Relaxed point defects in Li4SrSi2S2 (P-3m1)

Each is one defect in a periodic cell, named by the atoms that it adds and removes. Nearby atoms may have rearranged, and its site needn't be the most stable one. Unless it was free, the lattice is the bulk crystal's, which may come from another functional.

One S vacancy (Li28S13Si14Sr7), relaxed in r2SCAN:
62
Lattice="7.9398 6.8761 0 1.9849 -10.3141 0 5.9548 17.1902 -12.4743" pbc="T T T"
Si 7.94 9.168 -11.944
Si 9.927 12.606 -11.948
Si 13.895 12.605 -11.948
Si 7.939 16.042 -11.948
Si 11.909 16.046 -11.948
Si 9.925 19.482 -11.948
Si 13.894 19.483 -11.948
Li 9.928 8.019 -10.498
Li 7.941 11.464 -10.498
Li 11.91 11.458 -10.497
Li 5.953 14.898 -10.497
Li 9.925 14.898 -10.499
Li 13.891 14.897 -10.498
Li 11.911 18.338 -10.497
Li 5.952 5.729 -8.956
Li 9.926 5.727 -8.958
Li 7.94 9.168 -8.962
Li 11.912 9.166 -8.956
Li 5.955 12.609 -8.956
Li 9.926 12.609 -8.958
Li 11.907 16.044 -8.958
S 5.961 1.145 -8.081
S 7.938 4.59 -8.081
S 5.953 8.021 -8.095
S 9.927 8.021 -8.095
S 7.94 11.463 -8.095
S 11.905 11.455 -8.081
S 9.925 14.898 -8.087
Sr 5.955 3.438 -6.229
Sr 9.925 3.437 -6.234
Sr 3.971 6.876 -6.234
Sr 7.94 6.885 -6.244
Sr 11.909 6.876 -6.234
Sr 5.962 10.31 -6.244
Sr 9.917 10.31 -6.244
S 5.967 -1.146 -4.387
S 3.957 2.292 -4.386
S 7.946 2.281 -4.386
S 5.962 5.741 -4.386
S 9.918 5.741 -4.387
S 9.919 12.595 -4.387
Li 3.97 -2.292 -3.514
Li 5.955 1.144 -3.515
Li 9.926 1.12 -3.513
Li 3.968 4.585 -3.515
Li 7.941 4.585 -3.515
Li 5.976 8.036 -3.513
Li 9.902 8.034 -3.513
Li 3.96 -4.591 -1.982
Li 5.966 -1.151 -1.982
Li 1.983 -1.134 -1.982
Li 9.925 -1.146 -1.964
Li 3.955 2.286 -1.982
Li 7.953 2.282 -1.982
Li 5.957 5.746 -1.982
Si 1.986 -5.731 -0.531
Si 5.956 -5.73 -0.535
Si 3.97 -2.292 -0.534
Si 7.94 -2.29 -0.531
Si 1.983 1.146 -0.531
Si 5.955 1.147 -0.535
Si 7.939 4.583 -0.535
